Relaxed structures from a DFT study of SiI2(CH3)2 adsorbed on Mo(110)

They can include metastable forms and reference structures, such as a clean host or a free molecule. Learned potentials proposed many of the starting structures, and made any amorphous part.

A slab (C2H6I2Mo64Si), relaxed in rev-vdW-DF2 with the first 32 atoms held:
75
Lattice="10.9074 0 0 -3.6358 10.2836 0 0 0 25" pbc="T T F"
Mo 0 0 6
Mo 2.727 0 6
Mo 5.454 0 6
Mo 8.181 0 6
Mo -0.909 2.571 6
Mo 1.818 2.571 6
Mo 4.545 2.571 6
Mo 7.272 2.571 6
Mo -1.818 5.142 6
Mo 0.909 5.142 6
Mo 3.636 5.142 6
Mo 6.363 5.142 6
Mo -2.727 7.713 6
Mo 0 7.713 6
Mo 2.727 7.713 6
Mo 5.454 7.713 6
Mo 0.909 1.285 8.226
Mo 3.636 1.285 8.226
Mo 6.363 1.285 8.226
Mo 9.089 1.285 8.226
Mo 0 3.856 8.226
Mo 2.727 3.856 8.226
Mo 5.454 3.856 8.226
Mo 8.181 3.856 8.226
Mo -0.909 6.427 8.226
Mo 1.818 6.427 8.226
Mo 4.545 6.427 8.226
Mo 7.272 6.427 8.226
Mo -1.818 8.998 8.226
Mo 0.909 8.998 8.226
Mo 3.636 8.998 8.226
Mo 6.363 8.998 8.226
Mo 0.002 7.711 10.45
Mo 2.73 0.004 10.476
Mo 5.449 0.005 10.46
Mo 8.182 0.002 10.46
Mo -0.903 2.567 10.467
Mo 1.821 2.564 10.471
Mo 4.553 2.579 10.455
Mo 7.272 2.566 10.466
Mo -1.813 5.145 10.468
Mo 0.909 5.139 10.454
Mo 3.635 5.147 10.459
Mo 6.36 5.142 10.469
Mo 2.718 7.717 10.467
Mo 5.453 7.713 10.462
Mo 8.177 7.713 10.461
Mo 7.262 10.28 10.452
Mo 0.869 1.31 12.645
Mo 3.694 1.27 12.628
Mo 6.365 1.297 12.601
Mo 9.099 1.283 12.606
Mo -0.001 3.87 12.61
Mo 2.727 3.895 12.576
Mo 5.471 3.863 12.601
Mo 8.184 3.857 12.611
Mo -0.915 6.412 12.594
Mo 1.818 6.415 12.598
Mo 4.552 6.427 12.612
Mo 7.257 6.425 12.607
Mo -1.833 8.958 12.56
Mo 3.66 8.999 12.585
Mo 6.351 8.995 12.603
Mo 0.896 8.982 12.671
I 2.307 1.655 15.107
H -2.458 8.237 15.425
I 1.244 8.687 15.496
C -2.278 8.589 16.456
Si -0.827 9.76 16.547
H -3.191 9.098 16.804
H -2.09 7.71 17.093
C 3.21 0.02 18.298
H 4.055 0.721 18.317
H 2.333 0.513 18.745
H -0.169 9.429 18.915

A slab (C2H6I2Mo64Si), relaxed in rev-vdW-DF2 with the first 32 atoms held:
75
Lattice="10.9074 0 0 -3.6358 10.2836 0 0 0 25" pbc="T T F"
Mo 0 0 6
Mo 2.727 0 6
Mo 5.454 0 6
Mo 8.181 0 6
Mo -0.909 2.571 6
Mo 1.818 2.571 6
Mo 4.545 2.571 6
Mo 7.272 2.571 6
Mo -1.818 5.142 6
Mo 0.909 5.142 6
Mo 3.636 5.142 6
Mo 6.363 5.142 6
Mo -2.727 7.713 6
Mo 0 7.713 6
Mo 2.727 7.713 6
Mo 5.454 7.713 6
Mo 0.909 1.285 8.226
Mo 3.636 1.285 8.226
Mo 6.363 1.285 8.226
Mo 9.089 1.285 8.226
Mo 0 3.856 8.226
Mo 2.727 3.856 8.226
Mo 5.454 3.856 8.226
Mo 8.181 3.856 8.226
Mo -0.909 6.427 8.226
Mo 1.818 6.427 8.226
Mo 4.545 6.427 8.226
Mo 7.272 6.427 8.226
Mo -1.818 8.998 8.226
Mo 0.909 8.998 8.226
Mo 3.636 8.998 8.226
Mo 6.363 8.998 8.226
Mo 2.747 0.019 10.444
Mo 0.906 5.164 10.431
Mo 4.534 10.27 10.429
Mo 10.903 0.005 10.484
Mo 1.806 2.578 10.476
Mo 4.543 2.565 10.459
Mo 7.275 2.562 10.461
Mo 9.991 2.574 10.467
Mo 3.64 5.14 10.474
Mo 6.37 5.114 10.457
Mo -1.814 5.16 10.47
Mo -2.718 7.733 10.45
Mo -0.001 7.716 10.462
Mo 2.731 7.711 10.46
Mo 5.466 7.699 10.49
Mo 1.823 10.276 10.457
Mo 0.999 1.254 12.617
Mo 3.639 1.275 12.596
Mo 6.383 1.253 12.585
Mo 9.054 1.294 12.643
Mo -0.034 3.886 12.631
Mo 2.708 3.871 12.561
Mo 8.15 3.86 12.647
Mo -0.852 6.368 12.606
Mo 1.822 6.434 12.61
Mo 4.529 6.445 12.601
Mo -1.779 8.982 12.616
Mo 0.904 8.986 12.604
Mo 3.621 8.99 12.618
Mo 6.26 9.053 12.623
Mo 5.444 3.815 12.681
Mo 7.266 6.441 12.721
H 4.364 3.682 14.59
Si 6.829 4.828 14.657
I -0.386 2.215 14.909
I 7.693 8.265 14.904
C 5.12 4.16 15.282
H 4.57 4.992 15.751
H 5.334 3.378 16.028
H 8.804 5.263 16.154
C 7.792 4.861 16.295
H 7.869 3.833 16.684
H 7.262 5.467 17.047

A slab (C2H6I2Mo64Si), relaxed in rev-vdW-DF2 with the first 32 atoms held:
75
Lattice="10.9074 0 0 -3.6358 10.2836 0 0 0 25" pbc="T T F"
Mo 0 0 6
Mo 2.727 0 6
Mo 5.454 0 6
Mo 8.181 0 6
Mo -0.909 2.571 6
Mo 1.818 2.571 6
Mo 4.545 2.571 6
Mo 7.272 2.571 6
Mo -1.818 5.142 6
Mo 0.909 5.142 6
Mo 3.636 5.142 6
Mo 6.363 5.142 6
Mo -2.727 7.713 6
Mo 0 7.713 6
Mo 2.727 7.713 6
Mo 5.454 7.713 6
Mo 0.909 1.285 8.226
Mo 3.636 1.285 8.226
Mo 6.363 1.285 8.226
Mo 9.089 1.285 8.226
Mo 0 3.856 8.226
Mo 2.727 3.856 8.226
Mo 5.454 3.856 8.226
Mo 8.181 3.856 8.226
Mo -0.909 6.427 8.226
Mo 1.818 6.427 8.226
Mo 4.545 6.427 8.226
Mo 7.272 6.427 8.226
Mo -1.818 8.998 8.226
Mo 0.909 8.998 8.226
Mo 3.636 8.998 8.226
Mo 6.363 8.998 8.226
Mo 0.002 -0.001 10.46
Mo 2.725 0.002 10.454
Mo 5.454 0.002 10.463
Mo 8.18 0 10.467
Mo -0.908 2.571 10.465
Mo 1.822 2.569 10.451
Mo 4.545 2.571 10.46
Mo 7.272 2.571 10.466
Mo 3.632 5.146 10.461
Mo 6.361 5.144 10.46
Mo 9.077 5.14 10.454
Mo 0.905 5.15 10.476
Mo -2.721 7.708 10.464
Mo 0.002 7.708 10.475
Mo 2.736 7.715 10.461
Mo 5.456 7.711 10.46
Mo 0.918 1.275 12.603
Mo 3.63 1.298 12.606
Mo 6.368 1.289 12.607
Mo 9.085 1.283 12.604
Mo 0 3.825 12.566
Mo 2.73 3.838 12.604
Mo 5.457 3.854 12.599
Mo 8.165 3.855 12.598
Mo 4.541 6.429 12.607
Mo 7.276 6.424 12.605
Mo -0.949 6.458 12.648
Mo -1.826 9.024 12.605
Mo 0.91 9.042 12.569
Mo 3.653 8.999 12.601
Mo 6.365 9 12.601
Mo 1.871 6.386 12.652
I 0.468 6.809 15.12
H -0.755 3.195 15.408
H 2.384 3.446 15.492
C -0.791 3.609 16.433
C 2.342 3.923 16.488
H 9.168 4.149 16.558
H 3.159 4.652 16.567
Si 0.675 4.716 16.732
H -0.761 2.768 17.144
H 2.484 3.14 17.25
I 0.538 5.758 18.963

A slab (C2H6I2Mo64Si), relaxed in rev-vdW-DF2 with the first 32 atoms held:
75
Lattice="10.9074 0 0 -3.6358 10.2836 0 0 0 25" pbc="T T F"
Mo 0 0 6
Mo 2.727 0 6
Mo 5.454 0 6
Mo 8.181 0 6
Mo -0.909 2.571 6
Mo 1.818 2.571 6
Mo 4.545 2.571 6
Mo 7.272 2.571 6
Mo -1.818 5.142 6
Mo 0.909 5.142 6
Mo 3.636 5.142 6
Mo 6.363 5.142 6
Mo -2.727 7.713 6
Mo 0 7.713 6
Mo 2.727 7.713 6
Mo 5.454 7.713 6
Mo 0.909 1.285 8.226
Mo 3.636 1.285 8.226
Mo 6.363 1.285 8.226
Mo 9.089 1.285 8.226
Mo 0 3.856 8.226
Mo 2.727 3.856 8.226
Mo 5.454 3.856 8.226
Mo 8.181 3.856 8.226
Mo -0.909 6.427 8.226
Mo 1.818 6.427 8.226
Mo 4.545 6.427 8.226
Mo 7.272 6.427 8.226
Mo -1.818 8.998 8.226
Mo 0.909 8.998 8.226
Mo 3.636 8.998 8.226
Mo 6.363 8.998 8.226
Mo 1.82 2.549 10.431
Mo -0.02 7.694 10.444
Mo 5.465 7.726 10.43
Mo 8.168 0.014 10.49
Mo 10.903 0.001 10.46
Mo 4.541 2.553 10.47
Mo 7.264 2.599 10.458
Mo 9.994 2.572 10.473
Mo -1.817 5.147 10.459
Mo 0.92 5.135 10.476
Mo 3.644 5.139 10.467
Mo 6.359 5.151 10.461
Mo 2.732 7.708 10.484
Mo 8.176 7.72 10.457
Mo -0.907 10.281 10.462
Mo 1.809 10.264 10.451
Mo 0.904 1.279 12.61
Mo 3.578 1.345 12.606
Mo 9.105 1.268 12.601
Mo 0.018 3.842 12.561
Mo 2.76 3.827 12.631
Mo 5.483 3.853 12.646
Mo -0.912 6.437 12.596
Mo 4.58 6.419 12.643
Mo 1.728 6.459 12.617
Mo 7.251 6.46 12.585
Mo 3.738 8.943 12.623
Mo -1.813 9.01 12.604
Mo 0.87 9.015 12.616
Mo 6.377 9.006 12.618
Mo 6.368 1.271 12.721
Mo 8.19 3.896 12.682
H 9.267 4.025 14.602
Si 6.802 2.886 14.657
I 3.111 5.499 14.908
I 2.306 9.729 14.905
C 8.509 3.548 15.291
H 9.055 2.713 15.758
H 8.293 4.328 16.038
H 4.821 2.448 16.147
C 5.831 2.856 16.291
H 5.747 3.886 16.673
H 6.359 2.256 17.049

A slab (C2H6I2Mo64Si), relaxed in rev-vdW-DF2 with the first 32 atoms held:
75
Lattice="10.9074 0 0 -3.6358 10.2836 0 0 0 25" pbc="T T F"
Mo 0 0 6
Mo 2.727 0 6
Mo 5.454 0 6
Mo 8.181 0 6
Mo -0.909 2.571 6
Mo 1.818 2.571 6
Mo 4.545 2.571 6
Mo 7.272 2.571 6
Mo -1.818 5.142 6
Mo 0.909 5.142 6
Mo 3.636 5.142 6
Mo 6.363 5.142 6
Mo -2.727 7.713 6
Mo 0 7.713 6
Mo 2.727 7.713 6
Mo 5.454 7.713 6
Mo 0.909 1.285 8.226
Mo 3.636 1.285 8.226
Mo 6.363 1.285 8.226
Mo 9.089 1.285 8.226
Mo 0 3.856 8.226
Mo 2.727 3.856 8.226
Mo 5.454 3.856 8.226
Mo 8.181 3.856 8.226
Mo -0.909 6.427 8.226
Mo 1.818 6.427 8.226
Mo 4.545 6.427 8.226
Mo 7.272 6.427 8.226
Mo -1.818 8.998 8.226
Mo 0.909 8.998 8.226
Mo 3.636 8.998 8.226
Mo 6.363 8.998 8.226
Mo -0.002 0.005 10.475
Mo 2.721 0.005 10.464
Mo 5.452 0.002 10.46
Mo -0.905 2.563 10.476
Mo 1.83 2.573 10.454
Mo 4.547 2.568 10.46
Mo 7.276 2.567 10.461
Mo 0.908 5.142 10.465
Mo 3.635 5.141 10.466
Mo 6.363 5.141 10.46
Mo 9.085 5.144 10.451
Mo -2.725 7.711 10.454
Mo -0.002 7.714 10.46
Mo 2.728 7.713 10.467
Mo 5.454 7.71 10.463
Mo 4.536 10.281 10.461
Mo 0.949 1.255 12.647
Mo 3.631 1.288 12.605
Mo 6.366 1.283 12.607
Mo 0 3.888 12.566
Mo 2.743 3.857 12.598
Mo 5.45 3.859 12.599
Mo 8.178 3.874 12.604
Mo -0.918 6.438 12.603
Mo 1.823 6.429 12.604
Mo 4.54 6.424 12.607
Mo 7.277 6.415 12.606
Mo -1.81 8.972 12.605
Mo 0.907 8.996 12.601
Mo 3.618 8.997 12.601
Mo 6.362 8.954 12.569
Mo 9.036 1.327 12.651
I 10.437 0.896 15.119
H 0.722 4.521 15.41
H 8.491 4.242 15.493
C 0.761 4.106 16.435
C 8.538 3.764 16.488
H 7.728 3.027 16.566
H 1.714 3.575 16.56
Si -0.695 2.986 16.732
H 0.722 4.947 17.146
H 8.388 4.544 17.252
I -0.55 1.943 18.962
